Relaxed point defects in CuAuGa2O4 (P-6m2)

Each is one defect in a periodic cell, named by the atoms that it adds and removes. Nearby atoms may have rearranged, and its site needn't be the most stable one. Unless it was free, the lattice is the bulk crystal's, which may come from another functional.

One interstitial Au atom (Au13Cu12Ga24O48, charge +1), relaxed in r2SCAN:
97
Lattice="8.9573 5.1715 0 0 10.3431 0 0 0 11.8785" pbc="T T T"
Cu 3.51 2.03 0.007
Cu 1.493 4.28 0.005
Cu 4.515 4.364 0.006
Cu 3.017 6.817 0.006
Cu 5.895 6.907 0.005
Cu 8.4 7.242 0.005
Cu 1.507 8.818 0.006
Cu 4.45 9.498 0.006
Cu 7.409 9.547 0.006
Au 1.464 11.184 0.005
Cu 8.922 11.998 0.005
Cu 6.035 12.076 0.006
Cu 7.497 14.668 0.006
O 3.049 1.764 1.866
O 1.491 4.306 1.851
O 4.488 4.321 1.854
O 7.469 4.315 1.851
O 2.987 6.881 1.854
O 5.955 6.903 1.854
O 8.888 6.94 1.867
O 1.493 9.405 1.868
O 4.47 9.486 1.851
O 7.449 9.495 1.854
O 5.982 12.075 1.854
O 8.952 12.054 1.853
Ga 1.491 2.599 2.859
Ga 4.497 2.599 2.906
Ga 2.989 5.168 2.868
Ga 5.972 5.179 2.865
Ga 8.946 5.168 2.86
Ga 1.492 7.735 2.908
Ga 4.472 7.757 2.867
Ga 7.442 7.771 2.907
Ga 2.994 10.339 2.861
Ga 8.952 10.34 2.866
Ga 5.968 10.35 2.868
Ga 7.47 12.929 2.866
O 1.492 0.863 3.804
O 2.987 3.456 3.861
O 5.982 3.455 3.856
O 1.493 6.022 3.856
O 4.478 6.034 3.857
O 7.457 6.032 3.859
O 2.992 8.614 3.86
O 5.96 8.627 3.857
O 8.955 8.629 3.86
O 4.485 11.204 3.861
O 7.464 11.207 3.857
O 8.952 13.787 3.861
Au 0 3.451 5.944
Au 2.987 3.45 5.945
Au 1.496 6.027 5.946
Au 4.481 6.031 5.946
Au 7.46 6.034 5.944
Au 2.99 8.618 5.945
Au 5.966 8.624 5.946
Au 1.494 11.204 5.944
Au 4.482 11.203 5.946
Au 7.468 11.208 5.946
Au 5.982 13.795 5.946
Au 8.956 13.79 5.945
O 2.985 3.454 8.03
O 5.982 3.454 8.035
O 1.492 6.019 8.035
O 4.478 6.032 8.035
O 7.456 6.03 8.03
O 2.992 8.613 8.03
O 5.958 8.626 8.035
O 8.955 8.628 8.029
O 4.484 11.202 8.031
O 7.463 11.206 8.035
O 8.95 13.785 8.029
O 1.492 0.861 8.083
Ga 1.49 2.596 9.029
Ga 4.497 2.597 8.983
Ga 2.989 5.166 9.024
Ga 5.972 5.177 9.025
Ga 8.947 5.166 9.028
Ga 1.492 7.733 8.981
Ga 4.471 7.755 9.025
Ga 7.443 7.769 8.981
Ga 2.993 10.337 9.03
Ga 5.968 10.35 9.024
Ga 8.951 10.338 9.025
Ga 7.469 12.927 9.024
O 3.049 1.762 10.025
O 1.491 4.303 10.039
O 4.488 4.317 10.037
O 7.471 4.313 10.039
O 2.986 6.878 10.037
O 5.956 6.901 10.036
O 8.889 6.937 10.022
O 1.493 9.402 10.022
O 4.471 9.484 10.04
O 7.449 9.491 10.036
O 5.982 12.073 10.037
O 8.953 12.052 10.036

O in place of one Cu atom (Au12Cu11Ga24O49, charge -1), loosely relaxed in r2SCAN:
96
Lattice="8.9573 5.1715 0 0 10.3431 0 0 0 11.8785" pbc="T T T"
Cu 1.491 4.325 0.006
Cu 4.475 4.31 0
Cu 2.976 6.882 0.001
Cu 4.481 9.473 0
Cu 3.003 12.068 0.007
Cu 5.969 12.075 0.001
Cu 8.952 12.067 0
O 7.471 4.322 1.848
O 5.988 6.894 1.849
O 1.498 4.324 1.855
O 4.483 4.313 1.851
O 0.009 6.904 1.851
O 2.995 6.898 1.851
O 1.511 9.486 1.851
O 4.491 9.485 1.851
O 7.48 9.494 1.851
O 3.002 12.066 1.856
O 5.98 12.074 1.852
O 0.01 1.729 1.955
Ga 0.012 0.04 2.835
Ga 1.474 2.574 2.836
Ga 5.982 5.177 2.846
Ga 7.506 7.747 2.836
Ga 1.504 7.773 2.845
Ga 4.503 7.755 2.836
Ga 5.992 10.344 2.843
Ga 7.476 12.948 2.838
Ga 4.48 2.587 2.851
Ga 0.009 5.18 2.857
Ga 2.988 5.171 2.851
Ga 2.998 10.345 2.856
O 2.984 3.446 3.844
O 4.481 6.034 3.843
O 1.504 6.053 3.849
O 0.011 8.638 3.837
O 3.01 8.615 3.846
O 5.995 8.618 3.837
O 4.502 11.203 3.849
O 7.474 11.225 3.847
O 5.973 13.79 3.843
O 0.012 3.494 3.883
O 7.441 6.018 3.879
O 1.54 11.189 3.884
Au 2.975 3.443 5.931
Au 1.482 6.034 5.938
Au 4.468 6.029 5.932
Au 7.447 6.023 5.936
Au 2.982 8.615 5.936
Au 5.964 8.618 5.918
Au 4.475 11.195 5.939
Au 7.46 11.203 5.936
Au 5.961 13.781 5.932
Au 8.95 13.785 5.919
Au 8.953 8.627 5.951
Au 1.495 11.201 5.953
O 1.471 0.862 8.042
O 2.975 3.443 8.03
O 5.955 3.438 8.026
O 1.476 6.02 8.033
O 4.461 6.026 8.026
O 7.446 6.023 8.009
O 2.968 8.613 8.032
O 5.94 8.623 8.014
O 8.946 8.604 8.037
O 4.457 11.199 8.035
O 7.449 11.195 8.03
O 8.944 13.765 8.015
Ga 1.493 2.589 9.034
Ga 4.466 2.58 9.028
Ga 2.973 5.166 9.028
Ga 5.958 5.166 9.023
Ga 1.479 7.745 9.029
Ga 4.46 7.748 9.031
Ga 7.419 7.76 8.991
Ga 2.965 10.335 9.037
Ga 5.954 10.34 9.03
Ga 8.939 10.331 9.034
Ga 7.446 12.919 9.028
Ga 8.934 15.477 8.997
O 2.969 1.72 10.031
O 1.477 4.3 10.031
O 4.465 4.304 10.023
O 7.452 4.303 10.008
O 2.97 6.885 10.025
O 5.96 6.89 10.004
O 8.905 6.872 9.964
O 1.467 9.471 10.019
O 4.461 9.473 10.025
O 7.443 9.468 10.016
O 5.955 12.061 10.025
O 8.94 12.058 10.024
O 8.764 6.817 11.471
Cu 7.506 4.405 11.869
Cu 6.106 6.888 11.867
Cu 7.473 9.447 11.875
Cu 1.464 9.491 11.877

O in place of one Ga atom (Au12Cu12Ga23O49, charge -1), loosely relaxed in r2SCAN:
96
Lattice="8.9573 5.1715 0 0 10.3431 0 0 0 11.8785" pbc="T T T"
Cu 3.033 1.758 0.028
Cu 0.013 1.875 0.036
Cu 1.477 4.285 0.039
Cu 4.491 4.293 0.039
Cu 2.976 6.915 0.039
Cu 5.922 6.925 0.029
Cu 1.607 9.422 0.037
Cu 4.453 9.483 0.039
Cu 7.485 9.478 0.039
Cu 8.953 12.008 0.029
Cu 5.978 12.092 0.039
Cu 7.339 14.572 0.038
O 0.009 2.004 1.821
O 1.73 9.347 1.82
O 7.225 14.507 1.823
O 1.511 4.333 1.876
O 4.455 4.307 1.878
O 0.004 6.883 1.862
O 3 6.874 1.878
O 5.965 6.901 1.86
O 4.505 9.483 1.878
O 7.456 9.505 1.879
O 5.961 12.042 1.877
O 3 12.073 1.862
Ga 1.467 2.517 2.912
Ga 0.004 5.17 2.873
Ga 2.991 5.17 2.875
Ga 6.052 5.176 2.912
Ga 7.504 7.688 2.91
Ga 1.46 7.816 2.907
Ga 4.485 7.755 2.873
Ga 2.92 10.346 2.907
Ga 5.977 10.342 2.876
Ga 4.484 12.928 2.872
Ga 7.514 12.988 2.913
O 0.008 3.474 3.911
O 2.993 3.457 3.877
O 1.51 6.021 3.877
O 4.472 6.024 3.874
O 3.02 8.602 3.91
O 5.977 8.632 3.874
O 4.499 11.2 3.878
O 7.461 11.197 3.877
O 5.955 13.774 3.913
O 7.326 6.116 3.966
O 0.013 8.449 3.969
O 1.648 11.284 3.968
Au 2.978 3.438 5.946
Au 1.497 6.04 5.946
Au 4.482 6.023 5.947
Au 5.988 8.626 5.945
Au 4.477 11.196 5.946
Au 7.469 11.221 5.947
Au 5.945 3.432 5.959
Au 0.002 3.48 5.958
Au 7.462 6.034 5.978
Au 0.012 8.617 5.975
Au 3.02 8.6 5.958
Au 1.5 11.198 5.975
O 5.943 3.436 8.039
O 2.978 3.452 8.05
O 3.001 8.61 8.039
O 8.952 8.649 8.039
O 4.477 11.203 8.05
O 1.467 0.852 8.085
O 1.493 6.036 8.05
O 4.473 6.031 8.053
O 7.484 6.022 8.094
O 5.97 8.625 8.053
O 7.457 11.209 8.051
O 8.953 13.818 8.087
Ga 1.491 2.593 9.017
Ga 5.963 5.171 9.023
Ga 1.493 7.754 9.021
Ga 7.459 7.764 9.022
Ga 2.988 10.344 9.02
Ga 7.457 12.926 9.02
Ga 4.472 2.586 9.053
Ga 2.983 5.173 9.054
Ga 4.477 7.758 9.054
Ga 5.968 10.344 9.054
Ga 8.953 10.348 9.053
Ga 8.952 5.174 9.236
O 0.003 1.832 10.043
O 1.581 9.431 10.046
O 7.372 14.597 10.044
O 2.986 1.727 10.051
O 1.494 4.315 10.057
O 4.469 4.31 10.057
O 2.982 6.891 10.056
O 5.963 6.9 10.054
O 4.48 9.486 10.057
O 7.458 9.488 10.057
O 5.966 12.063 10.057
O 8.955 12.065 10.052
O 8.944 5.18 11.81

O in place of one Ga atom (Au12Cu12Ga23O49, charge -3), loosely relaxed in r2SCAN:
96
Lattice="8.9573 5.1715 0 0 10.3431 0 0 0 11.8785" pbc="T T T"
Cu 1.483 4.311 0.036
Cu 4.479 4.308 0.037
Cu 5.975 6.896 0.021
Cu 7.463 9.474 0.037
Cu 2.979 12.055 0.022
Cu 5.958 12.074 0.038
Cu 8.951 12.069 0.023
Cu 2.999 6.834 0.055
Cu 4.539 9.499 0.054
O 0.737 10.062 1.514
O 8.909 7.262 1.745
O 7.157 4.164 1.754
O 1.936 9.218 1.803
O 1.513 4.34 1.88
O 4.433 4.302 1.88
O 0.021 6.884 1.857
O 3.014 6.856 1.901
O 5.95 6.906 1.856
O 4.535 9.475 1.9
O 7.445 9.533 1.88
O 5.953 12.038 1.881
O 3.01 12.052 1.859
Ga 1.434 2.493 2.841
Ga 7.508 13.016 2.85
Ga 4.483 2.589 2.865
Ga 2.992 5.149 2.887
Ga 0.001 5.163 2.863
Ga 6.046 5.165 2.877
Ga 4.499 7.744 2.883
Ga 7.498 7.702 2.885
Ga 5.994 10.35 2.887
Ga 1.478 7.752 2.956
Ga 2.989 10.35 2.952
O 2.983 3.434 3.864
O 0.009 3.472 3.898
O 1.507 6.001 3.888
O 4.482 6.012 3.879
O 7.347 6.103 3.898
O 0.016 8.476 3.897
O 3.046 8.582 3.937
O 5.989 8.628 3.88
O 4.515 11.206 3.89
O 7.475 11.213 3.867
O 1.631 11.258 3.895
O 5.952 13.771 3.899
Au 1.507 0.871 5.903
Au 2.984 3.447 5.94
Au 0 3.46 5.95
Au 7.442 6.046 5.9
Au 7.466 11.2 5.943
Au 8.955 13.77 5.905
Au 1.494 6.026 5.964
Au 4.478 6.026 5.955
Au 3.01 8.605 5.985
Au 5.978 8.624 5.955
Au 4.488 11.203 5.965
Au 5.959 13.782 5.953
O 1.488 0.883 8.005
O 5.941 3.443 8.049
O 7.438 6.044 8.006
O 8.945 8.646 8.043
O 8.934 13.779 8.007
O 2.976 3.458 8.058
O 1.486 6.039 8.07
O 4.461 6.039 8.067
O 2.995 8.61 8.066
O 5.956 8.628 8.065
O 4.47 11.203 8.07
O 7.448 11.207 8.059
Ga 8.935 5.182 8.943
Ga 1.477 2.592 9.022
Ga 5.959 5.175 9.026
Ga 1.477 7.76 9.031
Ga 7.453 7.763 9.019
Ga 2.974 10.35 9.027
Ga 7.449 12.936 9.027
Ga 4.462 2.59 9.053
Ga 2.975 5.175 9.062
Ga 4.47 7.76 9.073
Ga 5.962 10.347 9.063
Ga 8.943 10.351 9.052
O 1.471 9.49 9.934
O 2.963 1.725 10.037
O 1.478 4.311 10.049
O 4.468 4.312 10.05
O 7.451 4.323 9.987
O 5.97 6.895 10.039
O 8.935 6.902 9.981
O 7.454 9.484 10.048
O 8.942 12.08 10.04
O 2.97 6.899 10.069
O 4.466 9.489 10.068
O 5.959 12.075 10.051
Cu 1.008 9.826 11.659
Cu 8.911 7.037 11.843
Cu 7.353 4.273 11.852

O in place of one Ga atom (Au12Cu12Ga23O49, charge -2, atomic moments summing to 3 μB), loosely relaxed in r2SCAN:
96
Lattice="8.9573 5.1715 0 0 10.3431 0 0 0 11.8785" pbc="T T T"
Cu 3.017 1.749 0.029
Cu 0.011 1.885 0.043
Cu 1.483 4.287 0.034
Cu 4.489 4.292 0.034
Cu 2.984 6.913 0.035
Cu 5.933 6.916 0.029
Cu 1.629 9.406 0.043
Cu 4.459 9.483 0.034
Cu 7.482 9.482 0.034
Cu 8.949 12.029 0.028
Cu 5.978 12.087 0.034
Cu 7.326 14.563 0.043
O 0.003 1.964 1.843
O 1.701 9.364 1.842
O 7.247 14.524 1.843
O 2.991 1.728 1.866
O 1.503 4.327 1.876
O 4.455 4.305 1.877
O 0 6.89 1.863
O 2.999 6.878 1.877
O 5.966 6.898 1.864
O 4.499 9.483 1.877
O 7.458 9.503 1.875
O 5.956 12.048 1.877
Ga 1.453 2.514 2.913
Ga 4.475 2.583 2.868
Ga 0.001 5.176 2.87
Ga 2.986 5.172 2.868
Ga 6.054 5.173 2.912
Ga 7.507 7.685 2.913
Ga 1.452 7.829 2.913
Ga 4.483 7.756 2.872
Ga 2.905 10.342 2.912
Ga 5.974 10.342 2.867
Ga 7.511 12.997 2.914
O 0.002 3.485 3.912
O 2.988 3.461 3.873
O 1.506 6.025 3.865
O 4.469 6.023 3.868
O 3.024 8.6 3.911
O 5.975 8.632 3.866
O 4.493 11.199 3.873
O 7.453 11.198 3.867
O 5.939 13.769 3.918
O 7.311 6.12 3.99
O 0.003 8.438 3.992
O 1.655 11.297 3.994
Au 2.98 3.45 5.94
Au 1.497 6.038 5.94
Au 4.483 6.021 5.942
Au 5.978 8.618 5.941
Au 4.481 11.205 5.941
Au 7.465 11.212 5.94
Au 1.51 0.873 6.002
Au 0 3.469 5.955
Au 7.475 6.023 6.001
Au 0.006 8.631 6.003
Au 3.012 8.612 5.956
Au 5.948 13.773 5.954
O 5.937 3.428 8.02
O 0 3.487 8.026
O 2.983 3.451 8.043
O 4.478 6.029 8.049
O 3.021 8.601 8.029
O 4.48 11.203 8.045
O 7.461 11.209 8.048
O 1.468 0.848 8.111
O 1.496 6.035 8.051
O 7.492 6.017 8.115
O 5.975 8.623 8.051
O 0.001 8.657 8.117
Ga 1.492 2.594 9.011
Ga 5.965 5.168 9.014
Ga 1.5 7.756 9.012
Ga 7.466 7.766 9.013
Ga 2.992 10.34 9.013
Ga 7.459 12.926 9.011
Ga 4.473 2.583 9.054
Ga 0.001 5.179 9.052
Ga 2.985 5.174 9.052
Ga 4.484 7.756 9.054
Ga 5.973 10.344 9.051
Ga 8.954 5.171 9.403
O 0.003 1.897 10.04
O 1.5 4.321 10.05
O 4.463 4.306 10.047
O 1.642 9.398 10.041
O 4.492 9.484 10.049
O 7.461 9.497 10.049
O 5.962 12.057 10.049
O 7.31 14.562 10.04
O 2.99 1.728 10.05
O -0.001 6.892 10.052
O 2.994 6.885 10.05
O 5.967 6.898 10.053
O 8.952 5.172 11.621

O in place of one Au atom (Au11Cu12Ga24O49, charge -1), loosely relaxed in r2SCAN:
96
Lattice="8.9573 5.1715 0 0 10.3431 0 0 0 11.8785" pbc="T T T"
Cu 3.001 1.735 0.009
Cu 8.937 6.912 0.006
Cu 1.493 9.453 0.004
O 1.493 4.314 1.841
O 4.47 4.302 1.849
O 2.983 6.896 1.847
O 5.971 6.892 1.847
O 4.484 9.477 1.838
O 7.465 9.478 1.849
O 5.964 12.064 1.849
O 8.956 12.068 1.847
O 7.454 14.645 1.836
O 0.005 1.72 1.855
O 2.973 1.717 1.86
O 1.491 9.487 1.852
Ga 8.935 5.158 2.842
Ga 3.003 10.328 2.848
Ga 1.489 2.607 2.852
Ga 2.985 5.172 2.858
Ga 5.968 5.169 2.855
Ga 1.492 7.759 2.861
Ga 4.478 7.753 2.856
Ga 7.465 7.754 2.863
Ga 5.972 10.341 2.858
Ga 8.955 10.344 2.856
Ga 4.474 12.924 2.864
Ga 7.461 12.926 2.856
O 0.003 3.447 3.842
O 2.979 3.442 3.849
O 1.492 6.033 3.839
O 4.477 6.03 3.837
O 7.465 6.027 3.838
O 2.986 8.62 3.839
O 5.971 8.617 3.839
O 1.487 11.199 3.819
O 4.474 11.2 3.843
O 7.464 11.206 3.838
O 5.97 13.788 3.839
O 8.956 13.795 3.841
O 1.456 11.164 5.326
Au 0.023 3.401 5.944
Au 2.955 3.391 5.943
Au 5.973 3.449 5.941
Au 1.488 6.024 5.942
Au 4.473 6.023 5.941
Au 7.521 6.031 5.942
Au 5.968 8.617 5.942
Au 0.032 8.67 5.94
Au 2.955 8.66 5.942
Au 4.424 11.207 5.943
Au 7.471 11.214 5.942
O 2.991 3.443 8.025
O 5.973 3.447 8.036
O 1.493 6.028 8.037
O 4.477 6.029 8.038
O 7.46 6.038 8.031
O 0.004 8.612 8.025
O 2.981 8.61 8.031
O 5.969 8.62 8.037
O 8.95 8.618 8.031
O 4.481 11.211 8.03
O 7.465 11.205 8.037
O 1.491 11.202 8.077
Ga 0.033 0.019 8.985
Ga 1.491 2.541 8.986
Ga 0 5.161 9.02
Ga 2.985 5.16 9.019
Ga 5.978 5.174 9.018
Ga 1.492 7.754 9.024
Ga 4.47 7.76 9.019
Ga 7.462 7.756 9.024
Ga 5.963 10.346 9.018
Ga 2.949 10.361 8.986
Ga 4.478 12.927 9.026
Ga 7.471 12.932 9.017
O 1.493 4.29 10.018
O 4.484 4.311 10.03
O 2.985 6.884 10.031
O 5.96 6.898 10.03
O 8.925 6.911 10.049
O 1.49 9.444 10.048
O 4.462 9.489 10.016
O 7.455 9.486 10.031
O 5.978 12.07 10.031
O 8.956 12.057 10.029
O 7.478 14.658 10.016
O 3.012 1.74 10.05
Cu 1.495 4.294 11.865
Cu 4.47 4.301 11.877
Cu 2.982 6.889 11.876
Cu 5.964 6.895 11.876
Cu 4.471 9.485 11.863
Cu 7.458 9.481 11.877
Cu 5.967 12.062 11.877
Cu 8.956 12.063 11.875
Cu 7.468 14.651 11.861

Cu in place of one O atom (Au12Cu13Ga24O47, charge +1), loosely relaxed in r2SCAN:
96
Lattice="8.9573 5.1715 0 0 10.3431 0 0 0 11.8785" pbc="T T T"
Cu 0.063 1.764 0.043
Cu 2.92 1.758 0.041
Cu 1.493 4.236 0.028
O 4.481 4.252 1.848
O 3.003 6.834 1.822
O 5.996 6.842 1.841
O 1.49 9.435 1.835
O 4.505 9.411 1.817
O 7.46 9.43 1.847
O 5.947 12.015 1.843
O 8.936 12.011 1.826
O 7.44 14.582 1.822
O 0.062 1.694 1.932
O 2.919 1.693 1.928
O 1.493 4.238 1.893
Ga 8.873 5.122 2.729
Ga 3.073 10.291 2.717
Ga 2.989 5.122 2.84
Ga 1.494 7.642 2.769
Ga 4.506 7.683 2.829
Ga 8.954 10.297 2.838
Ga 7.437 12.859 2.835
Ga 5.955 5.118 2.855
Ga 7.459 7.72 2.873
Ga 5.987 10.289 2.856
Ga 4.481 12.887 2.869
Ga 1.49 2.56 3.072
O 1.495 5.99 3.835
O 4.488 5.993 3.841
O 7.459 5.973 3.836
O 0.007 8.516 3.837
O 2.985 8.508 3.822
O 5.956 8.571 3.847
O 4.483 11.144 3.832
O 7.453 11.17 3.847
O 3.054 3.464 3.899
O 8.887 8.648 3.893
O 5.986 13.743 3.852
Cu 1.515 9.84 4.5
Au 1.471 1.49 5.652
Au 1.495 6.041 5.931
Au 4.532 6.029 5.938
Au 7.527 6.019 5.938
Au 5.959 8.608 5.943
Au 4.409 11.194 5.934
Au 7.402 11.218 5.94
Au 5.979 13.784 5.939
Au 3.087 3.571 5.993
Au 3.064 8.523 5.977
Au 8.859 8.771 5.986
Au 8.894 13.708 5.981
O 1.492 0.923 8.04
O 5.972 3.472 8.017
O 1.495 6.054 8.024
O 4.49 6.06 8.027
O 7.477 6.071 8.02
O 2.99 8.635 8.035
O 5.973 8.642 8.027
O 4.468 11.243 8.018
O 7.453 11.235 8.022
O 8.956 13.807 8.033
O 2.998 3.492 8.052
O 8.947 8.668 8.05
Ga 0.025 0.052 8.993
Ga 1.492 2.599 9.038
Ga 4.478 2.612 9.043
Ga -0.001 5.198 9.041
Ga 2.989 5.198 9.041
Ga 5.981 5.199 9.013
Ga 1.494 7.777 9.021
Ga 4.483 7.784 9.032
Ga 7.465 7.786 9.043
Ga 2.961 10.394 8.99
Ga 5.962 10.37 9.012
Ga 7.461 12.957 9.031
O 1.494 4.331 10.047
O 4.495 4.339 10.032
O 7.474 4.342 10.004
O 2.988 6.914 10.02
O 5.974 6.918 10.026
O 1.492 9.496 10.012
O 4.468 9.516 10.004
O 7.45 9.516 10.032
O 5.97 12.093 10.023
O 8.955 12.087 10.018
O 2.997 1.761 10.06
O 8.945 6.935 10.061
Cu 4.497 9.463 11.843
Cu 7.448 14.631 11.845
Cu 4.495 4.285 11.876
Cu 3 6.869 11.856
Cu 5.993 6.874 11.87
Cu 1.493 9.468 11.853
Cu 7.445 9.465 11.876
Cu 5.949 12.048 11.87
Cu 8.938 12.043 11.857

Cu in place of one O atom (Au12Cu13Ga24O47, charge -1), loosely relaxed in r2SCAN:
96
Lattice="8.9573 5.1715 0 0 10.3431 0 0 0 11.8785" pbc="T T T"
Cu 8.776 6.988 0.01
Cu 7.41 14.606 0.004
O 3.091 1.792 1.754
O 1.505 4.314 1.833
O 4.517 4.327 1.833
O 0.008 6.86 1.835
O 3.002 6.864 1.83
O 5.965 6.906 1.839
O 8.91 6.922 1.809
O 1.487 9.369 1.768
O 4.509 9.466 1.815
O 7.456 9.486 1.837
O 6.012 12.074 1.828
O 7.475 14.647 1.84
Ga 3.006 10.337 2.644
Ga 1.516 2.581 2.732
Ga 3.01 5.164 2.848
Ga 0.021 10.334 2.762
Ga 7.487 12.918 2.848
Ga 0.004 5.16 2.852
Ga 5.987 5.179 2.851
Ga 1.507 7.725 2.854
Ga 4.484 7.742 2.855
Ga 7.463 7.761 2.868
Ga 5.991 10.351 2.853
Ga 4.518 12.939 2.851
O 0.003 3.455 3.818
O 3.015 3.451 3.807
O 1.507 6.012 3.84
O 4.492 6.025 3.847
O 7.461 6.032 3.821
O 0.014 8.597 3.813
O 3 8.588 3.807
O 5.971 8.624 3.839
O 4.517 11.215 3.805
O 7.481 11.203 3.847
O 5.999 13.794 3.84
Cu 1.629 11.159 4.207
Au 0.006 3.432 5.932
Au 2.942 3.388 5.918
Au 5.968 3.446 5.925
Au 1.494 6.032 5.924
Au 4.468 6.03 5.92
Au 7.472 6.029 5.937
Au 5.959 8.626 5.92
Au 0.023 8.678 5.925
Au 2.953 8.674 5.909
Au 4.411 11.203 5.906
Au 7.462 11.213 5.919
Au 1.337 0.929 6.389
O 2.958 3.447 8.043
O 5.969 3.456 8.007
O 1.481 6.026 8.006
O 4.469 6.036 7.991
O 2.972 8.638 8.025
O 5.956 8.624 8.001
O 4.453 11.199 8.022
O 7.454 11.206 7.991
O 8.94 13.807 8.049
O 7.456 6.028 8.06
O 8.954 8.62 8.055
O 1.471 0.866 8.465
Ga 4.482 2.598 8.981
Ga 2.986 5.169 8.992
Ga 5.958 5.185 9.003
Ga 1.48 7.741 8.986
Ga 4.457 7.754 8.983
Ga 7.436 7.769 9.007
Ga 8.936 10.341 8.999
Ga 5.959 10.357 8.982
Ga 7.462 12.922 8.995
Ga 3.001 10.33 9.124
Ga 1.482 2.625 9.155
Ga 8.912 5.153 9.162
O 4.488 4.332 10.007
O 7.416 4.286 10.047
O 1.485 4.354 10.041
O 2.981 6.874 9.999
O 5.926 6.91 10.012
O 4.496 9.466 10.019
O 7.426 9.506 10.01
O 8.939 12.038 10.008
O 5.983 12.074 9.998
O 3.082 1.783 10.06
O 8.842 6.957 10.093
O 1.486 9.361 10.069
Cu 3.196 1.87 11.846
Cu 4.508 4.333 11.859
Cu 1.504 4.386 11.876
Cu 2.993 6.863 11.854
Cu 5.938 6.913 11.865
Cu 1.467 9.234 11.858
Cu 4.558 9.435 11.855
Cu 7.432 9.499 11.863
Cu 8.952 12.029 11.861
Cu 6.003 12.076 11.853

Cu in place of one Ga atom (Au12Cu13Ga23O48, charge -2), loosely relaxed in r2SCAN:
96
Lattice="8.9573 5.1715 0 0 10.3431 0 0 0 11.8785" pbc="T T T"
Cu 2.99 1.73 0.002
Cu 1.484 4.303 0.01
Cu 4.491 4.31 0.008
Cu 2.986 6.903 0.008
Cu 4.475 9.479 0.011
Cu 7.47 9.47 0.009
Cu 5.974 12.078 0.007
O 2.997 1.734 1.839
O 0.001 1.861 1.814
O 7.325 4.233 1.799
O 5.956 6.906 1.837
O 1.632 9.407 1.804
O 8.956 12.053 1.834
O 1.495 4.324 1.855
O 4.459 4.312 1.852
O 2.993 6.885 1.852
O 4.494 9.48 1.855
O 7.457 9.493 1.854
O 5.959 12.053 1.851
Cu 0.006 10.344 2.79
Ga 7.474 12.953 2.848
Ga 1.481 2.567 2.862
Ga 4.477 2.586 2.853
Ga 2.984 5.173 2.852
Ga 5.995 5.171 2.852
Ga 7.478 7.737 2.857
Ga 1.481 7.782 2.851
Ga 4.48 7.758 2.854
Ga 2.963 10.345 2.859
Ga 5.972 10.344 2.853
Ga 8.956 10.346 2.852
O 2.992 3.462 3.842
O 1.498 6.03 3.841
O 4.469 6.034 3.844
O 5.969 8.629 3.847
O 4.493 11.204 3.844
O 7.46 11.2 3.839
O 1.592 0.919 3.886
O 5.955 3.439 3.861
O 0 3.468 3.865
O 7.365 6.089 3.877
O 3.003 8.609 3.864
O 8.955 13.702 3.866
Au 0.007 3.447 5.941
Au 2.993 3.45 5.934
Au 1.491 6.03 5.931
Au 4.483 6.029 5.931
Au 7.454 6.04 5.924
Au 0.007 8.589 5.918
Au 2.989 8.618 5.94
Au 5.976 8.616 5.933
Au 1.531 11.223 5.932
Au 4.483 11.204 5.934
Au 7.468 11.193 5.931
Au 5.977 13.779 5.936
O 1.492 0.862 8.04
O 2.987 3.45 8.046
O 5.969 3.446 8.035
O 0.002 3.451 8.04
O 1.496 6.032 8.041
O 4.478 6.034 8.037
O 7.469 6.034 8.03
O 0.002 8.622 8.031
O 2.99 8.618 8.038
O 5.972 8.621 8.038
O 4.48 11.204 8.044
O 7.464 11.202 8.041
Ga 0 0 9.024
Ga 1.493 2.585 9.027
Ga 4.479 2.586 9.03
Ga 0.001 5.172 9.029
Ga 2.987 5.171 9.032
Ga 5.975 5.172 9.018
Ga 1.492 7.759 9.02
Ga 4.48 7.757 9.028
Ga 7.466 7.755 9.023
Ga 2.985 10.344 9.026
Ga 5.972 10.344 9.032
Ga 7.467 12.93 9.017
O 2.986 1.724 10.031
O 1.492 4.31 10.034
O 4.483 4.312 10.031
O 7.463 4.309 10.017
O 0 6.897 10.025
O 2.986 6.897 10.031
O 5.973 6.894 10.025
O 8.956 6.897 10.025
O 1.493 9.479 10.023
O 4.478 9.48 10.034
O 7.464 9.479 10.032
O 5.973 12.069 10.03
Cu 0.001 1.815 11.876
Cu 7.37 4.259 11.866
Cu 5.968 6.898 11.877
Cu 1.567 9.444 11.871
Cu 8.954 12.064 11.875
